Relaxed point defects in AgCuZnSiTe4 (I-4)

Each is one defect in a periodic cell, named by the atoms that it adds and removes. Nearby atoms may have rearranged, and its site needn't be the most stable one. Unless it was free, the lattice is the bulk crystal's, which may come from another functional.

One interstitial Ag atom (Ag7Cu6Si6Te24Zn6, charge +1), loosely relaxed in HSE06:
49
Lattice="3.019 -9.057 -6.088 3.019 9.057 -6.088 9.057 -3.019 6.088" pbc="T T T"
Zn 6.086 -2.97 -9.104
Te 7.571 -1.329 -7.623
Te 4.56 1.382 -7.622
Te 4.593 -4.552 -7.546
Ag 9.021 -2.997 -6.056
Cu 6.043 0.008 -6.071
Cu 12.082 -0.013 -6.069
Ag 3.03 3.019 -6.103
Ag 9.029 2.968 -6.123
Cu 6.023 5.996 -6.101
Ag 3.003 8.993 -6.058
Cu 6.01 -5.999 -6.016
Te 4.662 -7.567 -4.537
Te 7.41 -4.522 -4.488
Te 13.417 -4.546 -4.484
Te 4.685 -1.507 -4.524
Te 10.71 -1.508 -4.522
Te 7.403 1.505 -4.504
Te 4.659 4.538 -4.518
Si 6.057 -9.026 -3.029
Zn 3.045 -6.046 -3.041
Zn 9.064 -5.997 -2.985
Si 6.033 -3.014 -3.023
Si 12.086 -2.987 -3.015
Zn 3.063 -0.041 -3.015
Zn 9.108 0.039 -3.045
Si 6.036 3.032 -3.046
Zn 8.963 5.878 -2.98
Te 7.55 -1.601 -1.561
Te 4.447 1.738 -1.574
Te 10.622 -10.407 -1.51
Te 7.593 -7.692 -1.54
Te 4.531 -4.393 -1.544
Te 10.557 -4.333 -1.517
Te 1.534 -1.649 -1.532
Te 10.58 1.665 -1.534
Te 7.505 4.353 -1.46
Ag 5.924 0.097 -0.097
Ag 12.021 -5.993 0.042
Cu 9.069 2.999 0.024
Cu 9.036 -2.969 0.052
Te 10.432 -7.569 1.576
Te 7.671 -4.597 1.551
Te 4.354 -1.541 1.563
Ag 7.392 -1.48 1.617
Te 10.478 -1.469 1.627
Te 7.714 1.519 1.61
Si 9.095 -6.049 3.069
Si 9.161 0.086 3.155

One interstitial Ag atom (Ag7Cu6Si6Te24Zn6, atomic moments summing to 0.5 μB), relaxed in HSE06:
49
Lattice="3.019 -9.057 -6.088 3.019 9.057 -6.088 9.057 -3.019 6.088" pbc="T T T"
Zn 6.083 -2.957 -9.099
Te 4.592 -4.553 -7.563
Te 7.553 -1.323 -7.611
Te 4.553 1.368 -7.615
Ag 9.03 -2.985 -6.061
Cu 6.036 0.005 -6.056
Cu 12.085 -0.009 -6.081
Ag 3.051 3.031 -6.094
Ag 3.03 9.003 -6.066
Cu 6.011 -5.993 -6.023
Te 4.614 -7.505 -4.532
Te 7.412 -4.511 -4.49
Te 13.422 -4.532 -4.497
Te 4.674 -1.502 -4.506
Te 10.715 -1.505 -4.52
Te 7.4 1.527 -4.515
Te 4.676 4.561 -4.518
Si 6.018 -9.014 -3.069
Zn 3.041 -6.051 -3.045
Zn 9.027 -6.022 -2.981
Si 6.022 -3.021 -3.015
Si 12.078 -2.997 -3.013
Zn 3.015 -0.069 -3.001
Zn 9.099 0.044 -3.048
Si 6.025 3.032 -3.041
Zn 8.952 5.882 -3.014
Te 7.56 -1.601 -1.585
Te 4.435 1.723 -1.575
Te 10.609 -10.421 -1.509
Te 7.562 -7.697 -1.53
Te 4.528 -4.403 -1.54
Te 10.552 -4.36 -1.52
Te 1.522 -1.692 -1.525
Te 10.571 1.646 -1.525
Te 7.506 4.353 -1.465
Ag 5.937 0.112 -0.101
Ag 6.048 -6.044 -0.001
Cu 3.053 -3.03 0.011
Cu 9.064 -2.977 0.022
Cu 9.069 2.999 0.021
Ag 12.03 -6.006 0.056
Te 10.487 -7.633 1.578
Te 7.679 -4.542 1.592
Te 4.406 -1.534 1.594
Ag 7.417 -1.503 1.586
Te 10.483 -1.46 1.628
Te 7.711 1.529 1.622
Si 9.098 -6.1 3.025
Si 9.141 0.075 3.161

One interstitial Ag atom (Ag7Cu6Si6Te24Zn6, charge -1, atomic moments summing to 1.1 μB), relaxed in HSE06:
49
Lattice="3.019 -9.057 -6.088 3.019 9.057 -6.088 9.057 -3.019 6.088" pbc="T T T"
Zn 6.02 -3.038 -9.09
Te 4.532 1.392 -7.677
Te 4.563 -4.675 -7.636
Te 7.475 -1.366 -7.643
Cu 6.022 5.89 -6.206
Cu 6.057 -6.018 -6.09
Ag 3.033 -3.043 -6.111
Ag 9.011 -2.974 -6.081
Cu 5.977 -0.01 -6.099
Ag 8.946 3.145 -5.903
Ag 3.199 8.827 -5.846
Te 10.707 -1.478 -4.563
Te 4.626 -7.442 -4.538
Te 13.38 -4.584 -4.491
Te 7.418 -4.519 -4.519
Te 4.644 -1.514 -4.519
Te 7.348 1.479 -4.522
Te 4.639 4.531 -4.54
Ag 9.15 -9.079 -3.103
Si 6 -9.041 -3.081
Zn 2.957 -6.019 -3.127
Si 6.048 -3.001 -3.061
Si 12.052 -2.99 -3.053
Zn 9.041 -0.018 -3.061
Zn 9.033 -5.95 -3.006
Zn 3.059 -0.011 -3.04
Si 5.992 3.01 -3.046
Te 4.548 -4.455 -1.639
Te 1.545 -1.69 -1.582
Te 10.556 1.656 -1.604
Te 7.477 4.449 -1.602
Te 10.582 -4.359 -1.531
Te 7.543 -1.62 -1.537
Te 4.524 1.635 -1.524
Te 10.692 -10.648 -1.404
Te 7.471 -7.563 -1.445
Cu 9.092 3.149 -0.188
Cu 9.08 -9.094 -0.135
Cu 9.088 -2.968 -0.018
Ag 12.051 0.005 -0.035
Ag 6.062 0.03 0.098
Te 10.401 -7.563 1.501
Te 7.721 -4.465 1.549
Te 4.394 -1.693 1.504
Te 7.695 1.769 1.511
Te 10.528 -1.575 1.562
Si 9.064 -6.039 2.986
Zn 6.079 -3.05 3.049
Si 9.074 -0.029 3.011

One interstitial Ag atom (Ag7Cu6Si6Te24Zn6, charge -3), loosely relaxed in HSE06:
49
Lattice="3.019 -9.057 -6.088 3.019 9.057 -6.088 9.057 -3.019 6.088" pbc="T T T"
Ag 6.212 -0.157 -11.93
Zn 5.984 -3.032 -8.987
Te 4.506 -4.736 -7.713
Te 7.469 -1.332 -7.663
Te 4.526 1.399 -7.688
Cu 6.071 5.837 -6.188
Cu 6.023 -5.967 -6.096
Ag 3.072 -3.069 -6.145
Ag 9.003 -2.945 -6.116
Cu 5.967 -0.021 -6.1
Ag 8.94 3.162 -5.869
Te 10.438 -7.074 -4.619
Te 10.715 -1.477 -4.571
Te 4.556 -7.33 -4.538
Te 13.398 -4.571 -4.484
Te 7.437 -4.503 -4.515
Te 4.649 -1.528 -4.499
Te 7.326 1.48 -4.509
Te 4.631 4.541 -4.511
Si 6.063 -9.072 -3.255
Ag 9.091 -9.051 -3.138
Zn 2.918 -5.986 -3.144
Si 6.067 -3.005 -3.071
Si 12.051 -2.996 -3.055
Zn 9.049 -0.023 -3.064
Zn 3.102 -0.106 -2.98
Si 5.968 3.008 -3.025
Zn 8.926 -5.907 -2.905
Zn 9.18 5.99 -2.942
Te 4.566 -4.485 -1.668
Te 10.54 1.656 -1.57
Te 7.479 4.443 -1.605
Te 10.592 -4.359 -1.524
Te 1.544 -1.725 -1.497
Te 7.589 -1.629 -1.542
Te 4.479 1.643 -1.518
Te 10.692 -10.599 -1.404
Te 7.444 -7.545 -1.409
Cu 9.082 -9.054 -0.112
Cu 9.062 3.14 -0.135
Cu 9.114 -2.978 0.019
Ag 6.078 0.05 0.027
Ag 12.047 -0.003 -0.006
Te 4.701 -1.927 1.376
Te 10.395 -7.52 1.517
Te 7.738 -4.473 1.606
Te 10.685 -1.729 1.579
Si 9.014 -0.064 2.772
Si 9.075 -6.039 3.026

One interstitial Ag atom (Ag7Cu6Si6Te24Zn6, charge -2, atomic moments summing to 0.6 μB), relaxed in HSE06:
49
Lattice="3.019 -9.057 -6.088 3.019 9.057 -6.088 9.057 -3.019 6.088" pbc="T T T"
Zn 5.996 -3.064 -9.036
Te 7.488 -1.351 -7.656
Te 4.544 1.397 -7.691
Te 4.566 -4.717 -7.644
Cu 6.041 5.893 -6.19
Cu 6.078 -6.007 -6.091
Ag 3.065 -3.059 -6.136
Ag 9.017 -2.96 -6.082
Cu 5.986 -0.006 -6.101
Ag 8.944 3.144 -5.908
Ag 3.21 8.823 -5.833
Te 4.644 -7.436 -4.548
Te 13.392 -4.598 -4.472
Te 7.432 -4.51 -4.509
Te 4.662 -1.525 -4.521
Te 10.688 -1.473 -4.522
Te 7.343 1.483 -4.51
Te 4.631 4.541 -4.538
Zn 2.96 -6.022 -3.151
Ag 9.211 -9.054 -3.09
Si 6.019 -9.034 -3.09
Si 6.06 -3 -3.068
Zn 9.013 -5.915 -2.992
Si 12.058 -3.002 -3.048
Zn 3.093 -0.064 -3.043
Zn 9.022 -0.017 -3.023
Si 5.966 3.011 -3.045
Te 4.544 -4.452 -1.649
Te 1.541 -1.707 -1.572
Te 10.533 1.676 -1.577
Te 7.457 4.477 -1.649
Te 10.59 -4.364 -1.521
Te 7.539 -1.628 -1.507
Te 4.509 1.621 -1.543
Te 7.467 -7.563 -1.445
Te 10.594 -10.74 -1.339
Cu 9.059 3.202 -0.197
Cu 9.061 -9.097 -0.109
Cu 9.119 -2.963 -0.004
Ag 12.057 0.011 -0.045
Ag 6.066 0.058 0.091
Te 10.404 -7.554 1.493
Te 4.412 -1.675 1.493
Te 10.653 -1.668 1.546
Te 7.558 1.917 1.452
Te 7.728 -4.465 1.552
Si 9.037 -0.083 2.905
Si 9.057 -6.047 2.994
Zn 6.08 -3.046 3.046

One Si vacancy (Ag6Cu6Si5Te24Zn6, charge -4), relaxed in r2SCAN+rVV10:
47
Lattice="3.019 -9.057 -6.088 3.019 9.057 -6.088 9.057 -3.019 6.088" pbc="T T T"
Zn 6.158 -3.071 -9.301
Si 9.066 -0.026 -9.123
Zn 6.038 2.999 -9.028
Te 4.577 -4.638 -7.64
Te 7.534 -1.405 -7.646
Te 4.55 1.359 -7.518
Ag 9.153 -3.089 -6.177
Cu 6.033 -6.136 -6.126
Ag 3.016 -3.035 -6.085
Cu 12.074 -0.007 -6.089
Cu 6.152 -0.01 -6.033
Ag 8.991 2.899 -6.028
Ag 3.055 3.151 -6.031
Cu 5.928 6.039 -6.042
Te 7.393 -4.55 -4.604
Te 4.63 -7.525 -4.5
Te 13.446 -4.555 -4.522
Te 4.656 -1.493 -4.529
Te 10.697 -1.512 -4.54
Te 4.749 4.498 -4.459
Te 7.326 1.524 -4.439
Zn 8.986 0.073 -3.213
Zn 9.078 -6.034 -3.14
Si 6.034 -3.029 -3.036
Si 12.117 -2.989 -3.039
Si 12.042 3.027 -3.035
Zn 3.083 0.115 -2.901
Zn 8.969 5.946 -2.878
Te 7.503 4.287 -1.654
Te 10.559 -10.416 -1.568
Te 7.601 -7.647 -1.565
Te 10.544 -4.388 -1.565
Te 1.54 -1.622 -1.588
Te 10.521 1.627 -1.571
Te 4.55 1.746 -1.638
Te 4.5 -4.381 -1.467
Te 7.574 -1.628 -1.546
Ag 5.903 0.032 -0.081
Cu 9.039 3.107 -0.073
Cu 9.046 -3.014 0.006
Ag 12.068 6.023 -0.005
Te 7.686 1.522 1.448
Te 7.655 -4.516 1.533
Te 10.432 -1.499 1.536
Te 10.435 -7.587 1.581
Te 4.4 -1.543 1.567
Si 9.07 0.045 3.024

One Si vacancy (Ag6Cu6Si5Te24Zn6, charge -2), relaxed in r2SCAN+rVV10:
47
Lattice="3.019 -9.057 -6.088 3.019 9.057 -6.088 9.057 -3.019 6.088" pbc="T T T"
Zn 6.154 -3.081 -9.207
Si 9.062 -0.013 -9.099
Zn 6.032 3.018 -9.053
Te 4.619 -4.701 -7.647
Te 7.556 -1.423 -7.57
Te 4.539 1.356 -7.546
Ag 9.204 -3.131 -6.18
Cu 6.114 -6.213 -6.132
Cu 12.06 -0.018 -6.067
Cu 6 6.037 -6.055
Cu 6.111 -0.012 -6.029
Ag 9.028 2.934 -6.019
Ag 3.064 3.155 -6.043
Te 7.41 -4.552 -4.609
Te 4.637 -7.546 -4.497
Te 13.463 -4.56 -4.494
Te 4.628 -1.518 -4.545
Te 10.67 -1.509 -4.521
Te 7.333 1.524 -4.49
Te 4.753 4.527 -4.485
Zn 9.064 -6.036 -3.116
Si 6.037 -3.025 -3.055
Zn 8.953 0.068 -3.129
Si 12.085 -3.011 -3.02
Si 12.058 3.035 -3.037
Zn 3.053 0.081 -2.928
Zn 9.05 5.984 -2.889
Te 4.58 1.796 -1.82
Te 7.558 4.286 -1.714
Te 10.575 -10.392 -1.543
Te 7.595 -7.655 -1.537
Te 4.525 -4.39 -1.488
Te 10.525 -4.407 -1.54
Te 1.542 -1.637 -1.544
Te 7.512 -1.594 -1.521
Te 10.504 1.645 -1.546
Ag 5.779 0.117 -0.088
Ag 12.095 -6.099 -0.044
Cu 9.032 -2.986 -0.022
Cu 9.042 3.132 -0.047
Ag 12.059 6.021 -0.002
Te 7.657 1.533 1.447
Te 7.679 -4.502 1.541
Te 10.428 -1.499 1.51
Te 10.425 -7.583 1.576
Te 4.406 -1.538 1.603
Si 9.062 0.037 2.995

One Si vacancy (Ag6Cu6Si5Te24Zn6, atomic moments summing to 1.4 μB), relaxed in r2SCAN+rVV10:
47
Lattice="3.019 -9.057 -6.088 3.019 9.057 -6.088 9.057 -3.019 6.088" pbc="T T T"
Zn 6.113 -3.051 -9.164
Si 9.052 -0.017 -9.112
Zn 6.047 3.033 -9.076
Te 4.616 -4.736 -7.635
Te 7.574 -1.42 -7.553
Te 4.556 1.392 -7.551
Ag 9.239 -3.158 -6.182
Cu 6.129 -6.215 -6.116
Ag 3.057 -3.066 -6.13
Ag 15.059 -3.018 -6.097
Cu 12.07 -0.015 -6.071
Cu 5.929 5.999 -6.089
Cu 6.121 0.006 -6.014
Ag 8.998 2.883 -6.022
Ag 3.093 3.214 -6.039
Te 7.412 -4.541 -4.592
Te 4.633 -7.554 -4.516
Te 13.459 -4.55 -4.495
Te 4.651 -1.49 -4.538
Te 10.686 -1.511 -4.535
Te 7.334 1.531 -4.392
Te 4.774 4.558 -4.389
Zn 9.05 -6.037 -3.097
Zn 8.993 0.037 -3.095
Si 6.049 -3.018 -3.04
Si 12.089 -2.999 -3
Zn 3.06 0.071 -2.956
Zn 9.035 5.958 -2.975
Te 4.587 1.816 -1.83
Te 7.533 4.229 -1.784
Te 10.527 -10.428 -1.565
Te 1.523 -1.61 -1.556
Te 7.585 -7.676 -1.543
Te 4.527 -4.395 -1.489
Te 10.533 -4.409 -1.53
Te 7.517 -1.588 -1.495
Te 10.506 1.69 -1.543
Ag 5.747 0.107 -0.087
Cu 9.053 -2.981 -0.007
Cu 8.999 3.15 -0.024
Te 7.672 -4.515 1.498
Te 10.458 -1.478 1.503
Te 7.623 1.52 1.452
Te 10.441 -7.578 1.558
Te 4.36 -1.578 1.563
Si 9.052 -6.011 3.025
Si 9.037 0.014 2.995

One Si vacancy (Ag6Cu6Si5Te24Zn6, charge +2), loosely relaxed in r2SCAN+rVV10:
47
Lattice="3.019 -9.057 -6.088 3.019 9.057 -6.088 9.057 -3.019 6.088" pbc="T T T"
Zn 6.007 -3.043 -9.145
Te 7.607 -1.493 -7.7
Te 4.532 1.432 -7.693
Te 4.541 -4.608 -7.586
Cu 5.807 -0.319 -6.514
Ag 15.063 -3.005 -6.1
Cu 5.957 6.064 -6.107
Cu 5.986 -5.988 -6.029
Ag 9.017 -3.026 -5.954
Ag 3.173 -2.816 -5.992
Te 4.478 4.586 -4.747
Te 4.641 -7.549 -4.56
Te 13.475 -4.562 -4.558
Te 10.791 -1.517 -4.607
Te 7.402 -4.568 -4.477
Te 4.821 -1.272 -4.448
Te 6.166 2.853 -3.267
Si 6.04 -9.072 -3.09
Zn 3.031 -6.006 -3.117
Si 12.093 -3.065 -3.06
Zn 9.071 -6.058 -2.986
Si 6.078 -2.982 -3.029
Zn 2.982 0.025 -2.987
Zn 9.495 -0.424 -2.688
Te 4.431 -4.318 -1.592
Te 1.48 -1.626 -1.55
Te 10.463 1.707 -1.583
Te 10.562 -10.415 -1.55
Te 7.585 -7.769 -1.541
Te 10.559 -4.391 -1.515
Te 7.567 -1.633 -1.443
Te 4.415 1.613 -1.371
Te 7.603 4.502 -1.418
Ag 6.247 -5.818 -0.369
Ag 11.902 -0.065 -0.113
Cu 9.142 -9.029 0.016
Cu 9.024 -3.08 0.057
Ag 6.013 -0.006 0.08
Cu 9.014 3.041 0.058
Te 10.504 -7.489 1.47
Te 4.374 -1.587 1.524
Te 7.608 -4.564 1.568
Te 10.409 -1.562 1.58
Te 7.672 1.526 1.569
Si 9.076 -6.065 3.003
Zn 6.061 -2.988 3.059
Si 9.081 0.027 3.066

One Si vacancy (Ag6Cu6Si5Te24Zn6, charge -3, atomic moments summing to 0.7 μB), relaxed in r2SCAN+rVV10:
47
Lattice="3.019 -9.057 -6.088 3.019 9.057 -6.088 9.057 -3.019 6.088" pbc="T T T"
Zn 6.155 -3.069 -9.251
Si 9.064 -0.012 -9.113
Zn 6.036 3.01 -9.042
Te 4.59 -4.658 -7.647
Te 7.553 -1.413 -7.602
Te 4.545 1.35 -7.537
Ag 9.18 -3.119 -6.175
Cu 6.055 -6.164 -6.136
Cu 12.067 -0.008 -6.079
Cu 6.128 -0.017 -6.028
Ag 9.013 2.925 -6.033
Ag 3.064 3.141 -6.04
Cu 5.964 6.044 -6.044
Te 7.393 -4.555 -4.609
Te 4.632 -7.531 -4.5
Te 13.456 -4.557 -4.515
Te 4.638 -1.501 -4.529
Te 10.682 -1.509 -4.534
Te 7.343 1.518 -4.475
Te 4.748 4.511 -4.477
Zn 8.969 0.06 -3.158
Zn 9.069 -6.03 -3.131
Si 6.036 -3.027 -3.046
Si 12.098 -3.004 -3.034
Si 12.047 3.03 -3.034
Zn 3.059 0.101 -2.905
Zn 9.004 5.964 -2.881
Te 4.557 1.765 -1.714
Te 7.523 4.276 -1.697
Te 10.563 -10.4 -1.557
Te 7.599 -7.646 -1.553
Te 10.535 -4.399 -1.553
Te 1.534 -1.632 -1.562
Te 10.512 1.633 -1.553
Te 4.509 -4.381 -1.478
Te 7.55 -1.623 -1.533
Ag 5.864 0.061 -0.091
Cu 9.037 3.121 -0.065
Ag 12.081 -6.073 -0.014
Cu 9.044 -3.005 0.002
Ag 12.062 6.03 -0.006
Te 7.67 1.53 1.449
Te 7.664 -4.509 1.539
Te 10.431 -1.497 1.529
Te 10.428 -7.584 1.58
Te 4.403 -1.534 1.587
Si 9.063 0.046 3.01

One Si vacancy (Ag6Cu6Si5Te24Zn6, charge -1, atomic moments summing to 0.7 μB), relaxed in r2SCAN+rVV10:
47
Lattice="3.019 -9.057 -6.088 3.019 9.057 -6.088 9.057 -3.019 6.088" pbc="T T T"
Zn 6.115 -3.06 -9.19
Si 9.043 -0.018 -9.1
Zn 6.041 3.03 -9.07
Te 4.606 -4.725 -7.649
Te 7.555 -1.437 -7.556
Te 4.57 1.378 -7.536
Ag 9.255 -3.148 -6.194
Cu 6.129 -6.21 -6.139
Ag 3.047 -3.093 -6.128
Ag 15.074 -3.023 -6.09
Cu 12.059 -0.015 -6.069
Cu 5.946 6.003 -6.082
Cu 6.116 -0.024 -6.013
Ag 9.011 2.925 -6.002
Ag 3.093 3.205 -6.049
Te 7.422 -4.542 -4.608
Te 4.644 -7.545 -4.513
Te 13.453 -4.541 -4.494
Te 4.626 -1.52 -4.546
Te 10.674 -1.506 -4.517
Te 7.348 1.493 -4.454
Te 4.786 4.548 -4.394
Zn 9.049 -6.04 -3.1
Si 6.051 -3.017 -3.051
Zn 8.977 0.038 -3.098
Si 12.09 -2.993 -2.998
Zn 3.061 0.091 -2.962
Zn 9.028 5.989 -2.935
Te 4.606 1.791 -1.833
Te 7.548 4.249 -1.768
Te 10.543 -10.415 -1.551
Te 1.541 -1.607 -1.561
Te 7.575 -7.667 -1.534
Te 4.535 -4.392 -1.497
Te 10.541 -4.415 -1.536
Te 7.519 -1.595 -1.496
Te 10.507 1.697 -1.545
Ag 5.758 0.099 -0.081
Cu 9.059 -2.988 -0.021
Cu 9.009 3.13 -0.018
Te 7.681 -4.488 1.52
Te 10.454 -1.474 1.492
Te 7.63 1.514 1.459
Te 10.421 -7.579 1.57
Te 4.361 -1.565 1.576
Si 9.052 -5.995 3.034
Si 9.045 0.018 2.994

One Si vacancy (Ag6Cu6Si5Te24Zn6, charge +1, atomic moments summing to 2.1 μB), relaxed in r2SCAN+rVV10:
47
Lattice="3.019 -9.057 -6.088 3.019 9.057 -6.088 9.057 -3.019 6.088" pbc="T T T"
Zn 6.107 -3.037 -9.15
Si 9.043 -0.011 -9.105
Zn 6.038 3.032 -9.07
Te 4.604 -4.724 -7.628
Te 7.588 -1.428 -7.538
Te 4.548 1.395 -7.546
Ag 9.291 -3.181 -6.204
Cu 6.112 -6.204 -6.123
Ag 3.036 -3.056 -6.124
Ag 15.064 -3.018 -6.09
Cu 12.072 -0.012 -6.067
Cu 5.955 5.995 -6.08
Cu 6.118 0.008 -6.023
Ag 9.007 2.877 -6.026
Ag 3.097 3.229 -6.021
Te 7.424 -4.536 -4.608
Te 4.63 -7.546 -4.513
Te 13.46 -4.538 -4.492
Te 4.645 -1.488 -4.544
Te 10.685 -1.507 -4.54
Te 7.349 1.521 -4.408
Te 4.787 4.556 -4.354
Zn 9.035 -6.035 -3.093
Si 6.043 -3.021 -3.059
Zn 9.012 0.046 -3.094
Si 12.083 -2.993 -2.998
Zn 3.013 0.052 -2.986
Zn 9.032 5.974 -2.98
Te 4.551 1.778 -1.814
Te 7.539 4.202 -1.839
Te 10.523 -10.433 -1.553
Te 7.589 -7.681 -1.541
Te 4.54 -4.405 -1.494
Te 10.519 -4.401 -1.536
Te 1.52 -1.626 -1.536
Te 7.523 -1.586 -1.519
Te 10.499 1.705 -1.538
Ag 5.814 0.095 -0.079
Cu 9.041 -2.98 -0.013
Cu 8.989 3.157 -0.014
Te 7.662 -4.51 1.494
Te 10.454 -1.482 1.492
Te 7.635 1.517 1.481
Te 10.439 -7.575 1.566
Te 4.356 -1.561 1.551
Si 9.047 -6.002 3.022
Si 9.038 -0.002 3.005

One Si vacancy (Ag6Cu6Si5Te24Zn6, charge +2), relaxed in HSE06:
47
Lattice="3.019 -9.057 -6.088 3.019 9.057 -6.088 9.057 -3.019 6.088" pbc="T T T"
Zn 5.988 -3.042 -9.146
Te 7.616 -1.487 -7.722
Te 4.517 1.424 -7.71
Te 4.514 -4.617 -7.6
Cu 5.84 -0.291 -6.488
Cu 5.974 6.054 -6.106
Cu 5.992 -5.972 -6.034
Ag 9.007 -3.025 -5.96
Ag 3.17 -2.815 -5.989
Te 4.503 4.561 -4.71
Te 4.669 -7.57 -4.562
Te 13.463 -4.549 -4.565
Te 10.819 -1.562 -4.599
Te 7.399 -4.549 -4.451
Te 4.818 -1.287 -4.435
Te 6.121 2.899 -3.206
Si 6.043 -9.072 -3.085
Zn 3.034 -6.019 -3.128
Si 12.108 -3.076 -3.054
Zn 9.086 -6.055 -2.974
Si 6.078 -2.972 -3.028
Zn 2.966 0.023 -2.987
Zn 9.487 -0.43 -2.718
Te 10.577 -10.404 -1.553
Te 7.571 -7.776 -1.553
Te 4.456 -4.314 -1.616
Te 1.461 -1.653 -1.556
Te 10.489 1.698 -1.604
Te 10.583 -4.375 -1.525
Te 7.555 -1.637 -1.461
Te 7.58 4.49 -1.454
Te 4.431 1.628 -1.397
Ag 6.21 -5.859 -0.331
Ag 11.908 -0.068 -0.106
Ag 12.051 -12.061 -0.013
Cu 9.137 -9.028 0.02
Cu 9.014 3.028 0.041
Cu 9.027 -3.073 0.058
Ag 6.018 0.001 0.072
Te 10.494 -7.473 1.486
Te 4.365 -1.56 1.532
Te 7.606 -4.575 1.572
Te 10.396 -1.535 1.597
Te 7.678 1.513 1.582
Si 9.068 -6.061 2.996
Zn 6.067 -2.968 3.053
Si 9.071 0.031 3.068

One Si vacancy (Ag6Cu6Si5Te24Zn6, charge +1, atomic moments summing to 0.7 μB), relaxed in HSE06:
47
Lattice="3.019 -9.057 -6.088 3.019 9.057 -6.088 9.057 -3.019 6.088" pbc="T T T"
Zn 6.18 -3.188 -9.156
Si 9.081 -0.016 -9.092
Te 7.64 -1.53 -7.678
Te 4.514 1.356 -7.7
Te 4.537 -4.625 -7.626
Cu 5.826 -0.369 -6.452
Ag 14.967 -3.005 -6.112
Ag 9.058 -3.176 -6.041
Ag 3.145 -2.865 -6.009
Cu 5.85 -6.019 -5.926
Ag 8.706 3.031 -5.778
Te 4.719 4.446 -4.771
Te 10.853 -1.673 -4.64
Te 4.59 -7.646 -4.473
Te 13.527 -4.695 -4.547
Te 7.375 -4.563 -4.458
Te 4.753 -1.327 -4.412
Te 6.748 2.904 -3.672
Si 12.166 -3.172 -3.078
Zn 3.063 -5.995 -3.028
Si 6.081 -2.968 -3.014
Zn 8.994 -6.083 -2.923
Zn 3.019 0.14 -2.895
Zn 9.529 -0.487 -2.751
Te 1.459 -1.573 -1.571
Te 10.528 1.669 -1.64
Te 4.366 1.89 -1.558
Te 7.724 4.483 -1.62
Te 10.556 -10.297 -1.536
Te 10.568 -4.388 -1.54
Te 4.513 -4.292 -1.542
Te 7.503 -1.536 -1.469
Te 7.346 -7.607 -1.375
Ag 11.946 -0.065 -0.096
Ag 5.756 0.147 -0.095
Cu 9.025 -8.941 0.003
Cu 9.049 -2.971 -0.026
Cu 2.95 -2.91 -0.042
Cu 8.993 2.984 0.008
Te 10.493 -7.512 1.53
Te 7.695 -4.549 1.498
Te 4.4 -1.517 1.583
Te 10.378 -1.494 1.595
Te 7.561 1.514 1.551
Si 9.103 -6.017 2.995
Zn 6.195 -2.924 3.03
Si 9.037 0.084 3.023

One Si vacancy (Ag6Cu6Si5Te24Zn6), relaxed in HSE06:
47
Lattice="3.019 -9.057 -6.088 3.019 9.057 -6.088 9.057 -3.019 6.088" pbc="T T T"
Zn 6.178 -3.254 -9.12
Si 9.052 -0.014 -9.093
Te 7.629 -1.542 -7.669
Te 4.48 1.351 -7.694
Te 4.494 -4.605 -7.571
Cu 5.801 -0.382 -6.46
Ag 14.973 -3.002 -6.101
Cu 5.828 -6.143 -6.005
Ag 9.029 -3.232 -6.044
Ag 3.121 -2.813 -5.967
Ag 8.764 3.094 -5.817
Te 10.845 -1.703 -4.675
Te 4.762 4.402 -4.745
Te 13.54 -4.718 -4.541
Te 7.29 -4.62 -4.518
Te 4.54 -7.622 -4.423
Te 4.739 -1.269 -4.385
Te 6.877 2.871 -3.787
Si 12.162 -3.186 -3.09
Si 6.093 -2.946 -3.068
Zn 8.949 -6.066 -2.969
Zn 3.057 -5.976 -2.98
Zn 9.536 -0.488 -2.789
Zn 3.018 0.243 -2.772
Te 10.516 1.664 -1.662
Te 7.71 4.448 -1.663
Te 10.547 -4.388 -1.568
Te 4.544 -4.253 -1.558
Te 1.459 -1.577 -1.565
Te 10.558 -10.294 -1.536
Te 7.533 -1.546 -1.505
Te 4.441 1.874 -1.484
Te 7.344 -7.608 -1.383
Ag 11.946 -0.037 -0.083
Ag 5.82 0.089 -0.071
Cu 9.021 -8.942 0
Cu 2.942 -2.933 -0.042
Cu 9.089 -2.936 -0.027
Cu 8.986 2.989 0.001
Te 10.486 -7.511 1.541
Te 7.734 -4.501 1.5
Te 7.551 1.517 1.549
Te 4.377 -1.524 1.598
Te 10.388 -1.459 1.627
Si 9.101 -6.001 2.998
Zn 6.176 -2.923 3.045
Si 9.036 0.123 3.043

One Si vacancy (Ag6Cu6Si5Te24Zn6, charge -1, atomic moments summing to 0.7 μB), relaxed in HSE06:
47
Lattice="3.019 -9.057 -6.088 3.019 9.057 -6.088 9.057 -3.019 6.088" pbc="T T T"
Zn 6.121 -3.066 -9.176
Si 9.027 -0.014 -9.095
Zn 6.04 3.031 -9.058
Te 4.572 -4.728 -7.668
Te 7.59 -1.43 -7.559
Te 4.531 1.39 -7.534
Cu 6.14 -6.236 -6.197
Ag 9.309 -3.185 -6.214
Ag 15.081 -3.011 -6.082
Cu 12.058 -0.016 -6.068
Cu 5.942 5.978 -6.067
Cu 6.086 -0.053 -6.025
Ag 9.018 2.929 -5.989
Ag 3.127 3.274 -5.99
Te 7.399 -4.524 -4.621
Te 4.668 -7.541 -4.502
Te 13.457 -4.51 -4.461
Te 4.618 -1.556 -4.529
Te 10.683 -1.528 -4.495
Te 7.331 1.477 -4.466
Te 4.878 4.502 -4.244
Zn 9.023 -6.027 -3.104
Si 6.042 -3.031 -3.065
Zn 8.967 0.026 -3.096
Si 12.087 -2.987 -2.983
Zn 3.056 0.095 -2.971
Zn 9.038 6.005 -2.937
Te 4.665 1.817 -1.923
Te 7.55 4.197 -1.855
Te 10.568 -10.397 -1.571
Te 10.546 -4.404 -1.553
Te 1.519 -1.626 -1.561
Te 10.507 1.727 -1.551
Te 7.547 -7.683 -1.549
Te 4.556 -4.394 -1.511
Te 7.484 -1.618 -1.525
Ag 5.759 0.102 -0.097
Ag 12.082 -6.116 -0.039
Cu 9.059 -2.977 -0.024
Cu 9.001 3.149 0.005
Te 7.695 -4.496 1.528
Te 10.447 -1.438 1.495
Te 7.62 1.503 1.48
Te 10.404 -7.561 1.596
Te 4.332 -1.546 1.583
Si 9.043 -5.987 3.034
Si 9.04 0.023 2.988
